Relaxed structures from a DFT study of the step H* + H* → H2(g) (at two bonded surface atoms (Ga-H and N-H)) on otherwise clean GaN(10-10)

They can include metastable forms, forms that only their symmetry keeps from distorting, and reference structures, such as a clean host or a free molecule. Many lattices were held, and may come from another functional. Learned potentials proposed many of the starting structures, and made any amorphous part.

A slab (48 Ga, 18 H and 48 N atoms), relaxed in r2SCAN+rVV10 with the first 48 atoms held:
114
Lattice="12.7076 0 0 0 10.3482 0 0 0 20" pbc="T T F"
H 0 4.658 4.75
H 3.177 4.658 4.75
H 6.354 4.658 4.75
H 9.531 4.658 4.75
H 0 9.832 4.75
H 3.177 9.832 4.75
H 6.354 9.832 4.75
H 9.531 9.832 4.75
H 0 2.281 5.279
H 3.177 2.281 5.279
H 6.354 2.281 5.279
H 9.531 2.281 5.279
H 0 7.455 5.279
H 3.177 7.455 5.279
H 6.354 7.455 5.279
H 9.531 7.455 5.279
Ga 0 0 6.233
Ga 3.177 0 6.233
Ga 6.354 0 6.233
Ga 9.531 0 6.233
N 0 1.949 6.233
N 3.177 1.949 6.233
N 6.354 1.949 6.233
N 9.531 1.949 6.233
Ga 0 5.174 6.233
Ga 3.177 5.174 6.233
Ga 6.354 5.174 6.233
Ga 9.531 5.174 6.233
N 0 7.123 6.233
N 3.177 7.123 6.233
N 6.354 7.123 6.233
N 9.531 7.123 6.233
Ga 1.589 2.587 7.15
Ga 4.765 2.587 7.15
Ga 7.942 2.587 7.15
Ga 11.119 2.587 7.15
N 1.589 4.536 7.15
N 4.765 4.536 7.15
N 7.942 4.536 7.15
N 11.119 4.536 7.15
Ga 1.589 7.761 7.15
Ga 4.765 7.761 7.15
Ga 7.942 7.761 7.15
Ga 11.119 7.761 7.15
N 1.589 9.71 7.15
N 4.765 9.71 7.15
N 7.942 9.71 7.15
N 11.119 9.71 7.15
N 1.598 1.932 8.977
N 4.765 1.923 8.965
N 7.933 1.933 8.977
N 11.119 1.926 8.975
Ga 1.587 5.127 8.998
Ga 4.765 5.14 8.986
Ga 7.943 5.127 8.998
Ga 11.119 5.131 9.004
N 1.589 7.094 8.974
N 4.765 7.102 8.975
N 7.942 7.094 8.974
N 11.119 7.097 8.975
Ga 1.588 10.316 8.999
Ga 4.765 10.31 8.999
Ga 7.943 10.316 8.999
Ga 11.119 10.308 9
Ga 0.005 2.583 9.866
Ga 3.201 2.57 9.898
Ga 6.329 2.57 9.898
Ga 9.526 2.583 9.866
N 0.003 4.523 9.927
N 3.19 4.518 9.917
N 6.341 4.518 9.917
N 9.528 4.523 9.927
Ga 0 7.761 9.865
Ga 3.173 7.771 9.858
Ga 6.358 7.771 9.858
Ga 9.531 7.761 9.865
N 0.001 9.698 9.92
N 3.174 9.702 9.918
N 6.356 9.702 9.918
N 9.53 9.698 9.92
N 0 1.906 11.759
N 3.203 1.93 11.755
N 6.328 1.93 11.755
N 9.53 1.906 11.759
Ga 3.141 5.122 11.781
Ga 6.39 5.122 11.781
N 0.002 7.076 11.757
N 3.176 7.068 11.751
N 6.355 7.068 11.751
N 9.528 7.076 11.757
Ga 0 10.307 11.846
Ga 3.173 10.332 11.842
Ga 6.358 10.332 11.842
Ga 9.531 10.307 11.846
Ga 0.002 5.128 11.854
Ga 9.529 5.128 11.854
Ga 1.605 2.709 12.396
Ga 7.926 2.709 12.396
Ga 11.119 2.724 12.403
Ga 1.591 7.905 12.398
Ga 4.765 7.916 12.36
Ga 7.94 7.905 12.398
Ga 11.119 7.897 12.401
N 4.765 4.496 12.626
N 4.765 9.694 12.629
N 1.597 4.512 12.665
N 7.934 4.512 12.665
N 11.119 4.518 12.666
N 1.591 9.696 12.656
N 7.94 9.696 12.656
N 11.119 9.691 12.659
Ga 4.765 2.521 12.799
H 4.765 4.821 13.594
H 4.765 2.119 14.295

A slab (48 Ga, 18 H and 48 N atoms), relaxed in rev-vdW-DF2 with the first 48 atoms held:
114
Lattice="12.7076 0 0 0 10.3482 0 0 0 20" pbc="T T F"
H 0 4.658 4.75
H 3.177 4.658 4.75
H 6.354 4.658 4.75
H 9.531 4.658 4.75
H 0 9.832 4.75
H 3.177 9.832 4.75
H 6.354 9.832 4.75
H 9.531 9.832 4.75
H 0 2.281 5.279
H 3.177 2.281 5.279
H 6.354 2.281 5.279
H 9.531 2.281 5.279
H 0 7.455 5.279
H 3.177 7.455 5.279
H 6.354 7.455 5.279
H 9.531 7.455 5.279
Ga 0 0 6.233
Ga 3.177 0 6.233
Ga 6.354 0 6.233
Ga 9.531 0 6.233
N 0 1.949 6.233
N 3.177 1.949 6.233
N 6.354 1.949 6.233
N 9.531 1.949 6.233
Ga 0 5.174 6.233
Ga 3.177 5.174 6.233
Ga 6.354 5.174 6.233
Ga 9.531 5.174 6.233
N 0 7.123 6.233
N 3.177 7.123 6.233
N 6.354 7.123 6.233
N 9.531 7.123 6.233
Ga 1.589 2.587 7.15
Ga 4.765 2.587 7.15
Ga 7.942 2.587 7.15
Ga 11.119 2.587 7.15
N 1.589 4.536 7.15
N 4.765 4.536 7.15
N 7.942 4.536 7.15
N 11.119 4.536 7.15
Ga 1.589 7.761 7.15
Ga 4.765 7.761 7.15
Ga 7.942 7.761 7.15
Ga 11.119 7.761 7.15
N 1.589 9.71 7.15
N 4.765 9.71 7.15
N 7.942 9.71 7.15
N 11.119 9.71 7.15
N 1.598 1.932 8.989
N 4.765 1.923 8.978
N 7.933 1.932 8.989
N 11.119 1.926 8.986
Ga 1.588 5.124 9.012
Ga 4.765 5.135 9.001
Ga 7.943 5.124 9.012
Ga 11.119 5.128 9.018
N 1.589 7.094 8.984
N 4.765 7.1 8.985
N 7.942 7.094 8.984
N 11.119 7.097 8.985
Ga 1.588 10.312 9.012
Ga 4.765 10.307 9.012
Ga 7.943 10.312 9.012
Ga 11.119 10.305 9.014
Ga 0.005 2.581 9.893
Ga 3.201 2.565 9.929
Ga 6.33 2.565 9.929
Ga 9.526 2.581 9.894
N 3.19 4.517 9.949
N 6.341 4.517 9.949
Ga 0 7.758 9.893
Ga 3.174 7.767 9.885
Ga 6.357 7.767 9.885
Ga 9.531 7.758 9.893
N 3.174 9.703 9.949
N 6.356 9.703 9.949
N 0.003 4.524 9.96
N 9.528 4.524 9.96
N 0.001 9.699 9.952
N 9.53 9.699 9.952
N 0.001 1.905 11.797
N 3.207 1.929 11.799
N 6.324 1.929 11.799
N 9.53 1.905 11.797
Ga 3.143 5.116 11.826
Ga 6.388 5.116 11.826
N 0.002 7.074 11.797
N 3.176 7.065 11.789
N 6.355 7.065 11.789
N 9.529 7.074 11.797
Ga 0.002 5.124 11.901
Ga 9.529 5.124 11.901
Ga 0 10.303 11.891
Ga 3.173 10.33 11.885
Ga 6.358 10.33 11.885
Ga 9.531 10.303 11.891
Ga 4.765 7.91 12.423
Ga 1.606 2.706 12.459
Ga 7.925 2.706 12.459
Ga 11.119 2.72 12.469
Ga 1.592 7.9 12.461
Ga 7.939 7.9 12.461
Ga 11.119 7.894 12.467
N 1.598 4.515 12.732
N 4.765 4.493 12.692
N 7.932 4.515 12.732
N 11.119 4.522 12.735
N 1.592 9.699 12.72
N 4.765 9.695 12.69
N 7.939 9.699 12.72
N 11.119 9.695 12.725
Ga 4.765 2.512 12.87
H 4.765 4.836 13.663
H 4.765 2.096 14.371

A slab (48 Ga, 18 H and 48 N atoms), relaxed in PBEsol with the first 48 atoms held:
114
Lattice="12.7076 0 0 0 10.3482 0 0 0 20" pbc="T T F"
H 0 4.658 4.75
H 3.177 4.658 4.75
H 6.354 4.658 4.75
H 9.531 4.658 4.75
H 0 9.832 4.75
H 3.177 9.832 4.75
H 6.354 9.832 4.75
H 9.531 9.832 4.75
H 0 2.281 5.279
H 3.177 2.281 5.279
H 6.354 2.281 5.279
H 9.531 2.281 5.279
H 0 7.455 5.279
H 3.177 7.455 5.279
H 6.354 7.455 5.279
H 9.531 7.455 5.279
Ga 0 0 6.233
Ga 3.177 0 6.233
Ga 6.354 0 6.233
Ga 9.531 0 6.233
N 0 1.949 6.233
N 3.177 1.949 6.233
N 6.354 1.949 6.233
N 9.531 1.949 6.233
Ga 0 5.174 6.233
Ga 3.177 5.174 6.233
Ga 6.354 5.174 6.233
Ga 9.531 5.174 6.233
N 0 7.123 6.233
N 3.177 7.123 6.233
N 6.354 7.123 6.233
N 9.531 7.123 6.233
Ga 1.589 2.587 7.15
Ga 4.765 2.587 7.15
Ga 7.942 2.587 7.15
Ga 11.119 2.587 7.15
N 1.589 4.536 7.15
N 4.765 4.536 7.15
N 7.942 4.536 7.15
N 11.119 4.536 7.15
Ga 1.589 7.761 7.15
Ga 4.765 7.761 7.15
Ga 7.942 7.761 7.15
Ga 11.119 7.761 7.15
N 1.589 9.71 7.15
N 4.765 9.71 7.15
N 7.942 9.71 7.15
N 11.119 9.71 7.15
N 1.598 1.931 8.976
N 4.765 1.922 8.965
N 7.933 1.931 8.976
N 11.119 1.925 8.974
Ga 1.588 5.126 8.998
Ga 4.765 5.138 8.986
Ga 7.943 5.126 8.998
Ga 11.119 5.13 9.003
N 1.589 7.093 8.973
N 4.765 7.1 8.973
N 7.942 7.093 8.973
N 11.119 7.096 8.973
Ga 1.588 10.315 8.997
Ga 4.765 10.309 8.997
Ga 7.943 10.315 8.997
Ga 11.119 10.307 8.999
Ga 0.005 2.584 9.863
Ga 3.202 2.569 9.899
Ga 6.329 2.569 9.899
Ga 9.526 2.584 9.863
N 0.003 4.523 9.927
N 3.191 4.517 9.918
N 6.34 4.517 9.918
N 9.528 4.523 9.927
Ga 0 7.762 9.863
Ga 3.174 7.771 9.855
Ga 6.357 7.771 9.855
Ga 9.531 7.762 9.863
N 0.001 9.698 9.92
N 3.175 9.702 9.917
N 6.356 9.702 9.917
N 9.53 9.699 9.92
N 0 1.905 11.759
N 3.204 1.929 11.757
N 6.327 1.929 11.757
N 9.53 1.905 11.759
Ga 3.143 5.121 11.785
Ga 6.388 5.121 11.785
N 0.002 7.075 11.759
N 3.176 7.067 11.752
N 6.354 7.067 11.752
N 9.529 7.075 11.758
Ga 0 10.307 11.848
Ga 3.173 10.334 11.843
Ga 6.358 10.334 11.843
Ga 9.531 10.307 11.848
Ga 0.002 5.129 11.857
Ga 9.529 5.129 11.857
Ga 4.765 7.922 12.347
Ga 1.605 2.717 12.381
Ga 7.926 2.717 12.381
Ga 11.119 2.731 12.389
Ga 1.591 7.912 12.382
Ga 7.94 7.912 12.382
Ga 11.119 7.905 12.387
N 4.765 4.495 12.632
N 4.765 9.696 12.629
N 1.597 4.513 12.666
N 7.934 4.513 12.666
N 11.119 4.52 12.669
N 1.591 9.697 12.656
N 7.94 9.697 12.656
N 11.119 9.693 12.66
Ga 4.765 2.521 12.801
H 4.765 4.821 13.609
H 4.765 2.108 14.296
